Relaxed structures from a DFT study of SiH2(NEt2)2 adsorbed on bare Ir(111)

They can include metastable forms and reference structures, such as a clean host or a free molecule. Learned potentials proposed many of the starting structures, and made any amorphous part.

A slab (C8H22Ir100N2Si), relaxed in vdW-DF2 with the first 50 atoms held:
133
Lattice="14.0913 0 0 -7.0457 12.2034 0 0 0 32.2276" pbc="T T F"
Ir 0 1.627 5.198
Ir 2.818 1.627 5.198
Ir 5.637 1.627 5.198
Ir 8.455 1.627 5.198
Ir 11.273 1.627 5.198
Ir -1.409 4.068 5.198
Ir 1.409 4.068 5.198
Ir 4.227 4.068 5.198
Ir 7.045 4.068 5.198
Ir 9.864 4.068 5.198
Ir -2.818 6.509 5.198
Ir 0 6.509 5.198
Ir 2.818 6.509 5.198
Ir 5.637 6.509 5.198
Ir 8.455 6.509 5.198
Ir -4.227 8.949 5.198
Ir -1.409 8.949 5.198
Ir 1.409 8.949 5.198
Ir 4.227 8.949 5.198
Ir 7.045 8.949 5.198
Ir -5.637 11.39 5.198
Ir -2.818 11.39 5.198
Ir 0 11.39 5.198
Ir 2.818 11.39 5.198
Ir 5.637 11.39 5.198
Ir 1.409 0.814 7.499
Ir 4.227 0.814 7.499
Ir 7.045 0.814 7.499
Ir 9.864 0.814 7.499
Ir 12.682 0.814 7.499
Ir 0 3.254 7.499
Ir 2.818 3.254 7.499
Ir 5.637 3.254 7.499
Ir 8.455 3.254 7.499
Ir 11.273 3.254 7.499
Ir -1.409 5.695 7.499
Ir 1.409 5.695 7.499
Ir 4.227 5.695 7.499
Ir 7.045 5.695 7.499
Ir 9.864 5.695 7.499
Ir -2.818 8.136 7.499
Ir 0 8.136 7.499
Ir 2.818 8.136 7.499
Ir 5.637 8.136 7.499
Ir 8.455 8.136 7.499
Ir -4.227 10.577 7.499
Ir -1.409 10.577 7.499
Ir 1.409 10.577 7.499
Ir 4.227 10.577 7.499
Ir 7.045 10.577 7.499
Ir 2.814 0.002 9.756
Ir 5.633 0.001 9.755
Ir 8.451 0.001 9.756
Ir 11.269 0.002 9.757
Ir 14.088 0.003 9.758
Ir 1.406 2.443 9.758
Ir 4.223 2.445 9.761
Ir 7.042 2.442 9.754
Ir 9.861 2.444 9.758
Ir 12.679 2.443 9.758
Ir -0.004 4.884 9.757
Ir 2.814 4.883 9.759
Ir 5.632 4.885 9.758
Ir 8.45 4.885 9.76
Ir 11.269 4.885 9.756
Ir -1.412 7.325 9.755
Ir 1.404 7.325 9.755
Ir 4.223 7.325 9.755
Ir 7.046 7.324 9.762
Ir 9.859 7.323 9.762
Ir -2.822 9.764 9.755
Ir -0.003 9.765 9.757
Ir 2.814 9.765 9.757
Ir 5.632 9.766 9.756
Ir 8.451 9.764 9.757
Ir 0 1.628 12.027
Ir 2.814 1.625 12.025
Ir 5.64 1.623 12.021
Ir 8.454 1.626 12.024
Ir 11.273 1.626 12.026
Ir -1.407 4.069 12.027
Ir 1.405 4.067 12.025
Ir 4.229 4.067 12.035
Ir 7.042 4.062 12.018
Ir 9.871 4.063 12.025
Ir -2.81 6.51 12.022
Ir 0 6.509 12.025
Ir 2.817 6.514 12.022
Ir 5.629 6.513 12.02
Ir 8.452 6.51 12.046
Ir -1.41 8.95 12.026
Ir 1.409 8.949 12.025
Ir 4.227 8.95 12.026
Ir -4.225 8.958 12.024
Ir 7.042 8.958 12.023
Ir -5.637 11.391 12.027
Ir -2.818 11.39 12.025
Ir 0 11.39 12.025
Ir 2.818 11.391 12.025
Ir 5.635 11.39 12.025
H 8.402 6.369 14.299
H 4.447 4.1 14.562
H 9.558 4.315 14.752
H 5.796 1.556 15.204
H 4.048 1.814 15.182
H 7.931 2.477 15.246
H 2.357 5.233 15.289
H 4.772 5.643 15.325
C 8.382 6.481 15.425
H -4.33 8.148 15.359
C 4.421 4.629 15.542
H -3.516 6.593 15.527
H 7.539 7.144 15.632
H 9.586 2.054 15.698
C 4.9 1.596 15.83
C 9.192 4.172 15.782
C 9.699 7.167 15.837
C 8.746 2.711 15.935
C 2.959 4.692 16.024
N 8.126 5.177 16.026
H 2.523 3.697 16.138
H 4.739 0.605 16.261
H 10.051 4.364 16.438
N 5.362 4.011 16.489
H 9.735 7.302 16.922
H 8.423 2.482 16.954
C 5.047 2.638 16.956
H 2.892 5.213 16.983
Si 6.727 4.922 17.069
H 6.269 6.302 17.335
H 4.123 2.652 17.549
H 5.845 2.33 17.634
H 7.182 4.207 18.28

A slab (C8H22Ir100N2Si), relaxed in rev-vdW-DF2 with the first 50 atoms held:
133
Lattice="13.6427 0 0 -6.8213 11.8149 0 0 0 31.2015" pbc="T T F"
Ir 0 1.575 5.032
Ir 2.729 1.575 5.032
Ir 5.457 1.575 5.032
Ir 8.186 1.575 5.032
Ir 10.914 1.575 5.032
Ir -1.364 3.938 5.032
Ir 1.364 3.938 5.032
Ir 4.092 3.938 5.032
Ir 6.821 3.938 5.032
Ir 9.55 3.938 5.032
Ir -2.729 6.302 5.032
Ir 0 6.302 5.032
Ir 2.729 6.302 5.032
Ir 5.457 6.302 5.032
Ir 8.186 6.302 5.032
Ir -4.092 8.664 5.032
Ir -1.364 8.664 5.032
Ir 1.364 8.664 5.032
Ir 4.092 8.664 5.032
Ir 6.821 8.664 5.032
Ir -5.457 11.027 5.032
Ir -2.729 11.027 5.032
Ir 0 11.027 5.032
Ir 2.729 11.027 5.032
Ir 5.457 11.027 5.032
Ir 1.364 0.788 7.26
Ir 4.092 0.788 7.26
Ir 6.821 0.788 7.26
Ir 9.55 0.788 7.26
Ir 12.278 0.788 7.26
Ir 0 3.15 7.26
Ir 2.729 3.15 7.26
Ir 5.457 3.15 7.26
Ir 8.186 3.15 7.26
Ir 10.914 3.15 7.26
Ir -1.364 5.514 7.26
Ir 1.364 5.514 7.26
Ir 4.092 5.514 7.26
Ir 6.821 5.514 7.26
Ir 9.55 5.514 7.26
Ir -2.729 7.877 7.26
Ir 0 7.877 7.26
Ir 2.729 7.877 7.26
Ir 5.457 7.877 7.26
Ir 8.186 7.877 7.26
Ir -4.092 10.24 7.26
Ir -1.364 10.24 7.26
Ir 1.364 10.24 7.26
Ir 4.092 10.24 7.26
Ir 6.821 10.24 7.26
Ir 0 0 9.444
Ir 2.73 0.002 9.443
Ir 5.457 0 9.442
Ir -1.363 2.365 9.449
Ir 9.55 2.364 9.45
Ir 8.18 9.447 9.45
Ir -2.728 9.452 9.446
Ir 1.367 11.812 9.447
Ir 4.094 11.813 9.445
Ir 1.365 2.371 9.45
Ir 4.092 2.371 9.454
Ir 6.821 2.369 9.451
Ir -2.728 4.726 9.451
Ir 0.004 4.729 9.455
Ir 2.733 4.728 9.456
Ir 5.454 4.735 9.458
Ir 8.183 4.731 9.45
Ir -1.359 7.085 9.453
Ir 1.37 7.086 9.455
Ir 4.094 7.081 9.491
Ir 6.814 7.086 9.46
Ir 9.543 7.086 9.455
Ir 0.006 9.447 9.451
Ir 2.74 9.437 9.479
Ir 5.441 9.437 9.48
Ir 0 1.576 11.639
Ir 2.727 1.567 11.638
Ir 5.459 1.562 11.638
Ir 8.185 1.575 11.636
Ir 10.915 1.582 11.638
Ir -1.382 3.929 11.639
Ir 4.102 3.89 11.636
Ir 6.835 3.893 11.632
Ir 9.559 3.931 11.639
Ir -2.735 6.299 11.635
Ir -4.084 8.677 11.639
Ir -1.369 8.671 11.639
Ir 1.332 8.69 11.633
Ir 6.856 8.706 11.627
Ir -5.451 11.033 11.639
Ir -2.729 11.027 11.635
Ir -0.008 11.029 11.637
Ir 2.723 11.053 11.632
Ir 5.468 11.056 11.635
Ir 1.348 3.891 11.664
Ir -0.043 6.318 11.664
Ir 2.704 6.305 11.743
Ir 8.22 6.306 11.675
Ir 5.49 6.288 11.8
Ir 4.092 8.725 11.759
H 1.359 5.538 12.721
H 6.812 6.193 12.909
Si 4.07 6.659 13.618
H 4.26 3.941 13.835
N 4.086 8.446 14.028
H 6.187 8.541 14.042
H 3.017 11.043 13.957
H 1.999 8.682 14.085
H 5.385 10.052 14.454
C 5.353 8.965 14.632
C 2.864 8.993 14.703
H 6.503 4.463 14.805
C 4.348 4.252 14.91
C 2.841 10.495 14.906
N 4.011 5.674 15.04
H 5.946 2.841 15.285
H 1.845 10.789 15.267
H 3.586 3.648 15.431
C 5.75 3.918 15.395
H 1.318 6.418 15.371
H 3.591 10.843 15.63
H 2.747 8.502 15.682
H 1.539 4.707 15.781
C 1.751 5.733 16.116
C 5.568 8.641 16.105
C 3.254 5.966 16.267
H 5.633 7.556 16.271
H 6.522 9.088 16.418
H 5.878 4.191 16.455
H 3.451 6.997 16.589
H 4.78 9.055 16.751
H 3.66 5.325 17.069
H 1.235 5.894 17.074

A slab (C8H22Ir100N2Si), relaxed in vdW-DF2 with the first 50 atoms held:
133
Lattice="14.0913 0 0 -7.0457 12.2034 0 0 0 32.2276" pbc="T T F"
Ir 0 1.627 5.198
Ir 2.818 1.627 5.198
Ir 5.637 1.627 5.198
Ir 8.455 1.627 5.198
Ir 11.273 1.627 5.198
Ir -1.409 4.068 5.198
Ir 1.409 4.068 5.198
Ir 4.227 4.068 5.198
Ir 7.045 4.068 5.198
Ir 9.864 4.068 5.198
Ir -2.818 6.509 5.198
Ir 0 6.509 5.198
Ir 2.818 6.509 5.198
Ir 5.637 6.509 5.198
Ir 8.455 6.509 5.198
Ir -4.227 8.949 5.198
Ir -1.409 8.949 5.198
Ir 1.409 8.949 5.198
Ir 4.227 8.949 5.198
Ir 7.045 8.949 5.198
Ir -5.637 11.39 5.198
Ir -2.818 11.39 5.198
Ir 0 11.39 5.198
Ir 2.818 11.39 5.198
Ir 5.637 11.39 5.198
Ir 1.409 0.814 7.499
Ir 4.227 0.814 7.499
Ir 7.045 0.814 7.499
Ir 9.864 0.814 7.499
Ir 12.682 0.814 7.499
Ir 0 3.254 7.499
Ir 2.818 3.254 7.499
Ir 5.637 3.254 7.499
Ir 8.455 3.254 7.499
Ir 11.273 3.254 7.499
Ir -1.409 5.695 7.499
Ir 1.409 5.695 7.499
Ir 4.227 5.695 7.499
Ir 7.045 5.695 7.499
Ir 9.864 5.695 7.499
Ir -2.818 8.136 7.499
Ir 0 8.136 7.499
Ir 2.818 8.136 7.499
Ir 5.637 8.136 7.499
Ir 8.455 8.136 7.499
Ir -4.227 10.577 7.499
Ir -1.409 10.577 7.499
Ir 1.409 10.577 7.499
Ir 4.227 10.577 7.499
Ir 7.045 10.577 7.499
Ir 2.817 0.002 9.747
Ir 5.634 0.002 9.745
Ir 8.456 -0.001 9.749
Ir 14.089 -0.001 9.748
Ir -2.819 9.764 9.748
Ir 4.228 12.201 9.746
Ir -1.409 2.444 9.753
Ir 9.863 2.443 9.751
Ir 1.409 2.452 9.753
Ir 4.226 2.452 9.755
Ir 7.042 2.451 9.754
Ir -2.817 4.883 9.753
Ir 0.008 4.886 9.761
Ir 2.822 4.89 9.761
Ir 5.628 4.904 9.774
Ir 8.447 4.888 9.751
Ir -1.401 7.319 9.754
Ir 1.42 7.317 9.762
Ir 4.225 7.31 9.802
Ir 7.024 7.317 9.769
Ir 9.854 7.319 9.762
Ir 2.832 9.745 9.787
Ir 5.615 9.741 9.796
Ir 0.006 9.759 9.752
Ir 8.445 9.759 9.752
Ir 0.005 1.628 12.02
Ir 2.819 1.622 12.02
Ir 5.642 1.614 12.018
Ir 8.454 1.629 12.016
Ir 11.277 1.633 12.017
Ir 4.242 4.01 12.006
Ir 7.068 4.038 12.013
Ir -1.432 4.057 12.02
Ir 9.873 4.065 12.017
Ir -2.811 6.506 12.016
Ir 8.49 6.513 12.018
Ir -4.22 8.961 12.02
Ir -1.412 8.957 12.019
Ir 1.372 8.981 12.005
Ir 7.09 8.979 12.009
Ir -5.629 11.393 12.02
Ir -2.817 11.39 12.015
Ir -0.009 11.396 12.017
Ir 2.814 11.422 12.003
Ir 5.65 11.424 12.016
Ir 1.399 4.004 12.051
Ir -0.047 6.537 12.051
Ir 4.233 9.02 12.149
Ir 2.81 6.528 12.167
Ir 5.708 6.487 12.338
H 1.405 5.714 13.063
H 6.465 6.376 13.754
Si 4.13 6.883 14.107
H 4.528 4.134 14.405
H 3.153 11.319 14.533
N 4.185 8.672 14.563
H 6.297 8.753 14.626
H 2.093 8.972 14.608
H 5.508 10.254 15.047
C 5.47 9.174 15.199
C 2.947 9.251 15.232
C 4.478 4.446 15.456
N 4.074 5.879 15.533
C 2.951 10.767 15.457
H 6.631 4.728 15.613
H 1.331 6.588 15.835
H 1.961 11.066 15.807
H 3.695 3.829 15.909
H 6.076 3.106 16.054
C 5.839 4.171 16.118
H 1.571 4.888 16.236
H 2.808 8.764 16.2
H 3.684 11.079 16.204
C 1.76 5.908 16.576
C 5.668 8.834 16.687
C 3.27 6.165 16.756
H 5.721 7.756 16.847
H 6.615 9.271 17.01
H 3.439 7.191 17.077
H 5.832 4.46 17.172
H 4.881 9.247 17.322
H 1.234 6.056 17.523
H 3.66 5.534 17.561
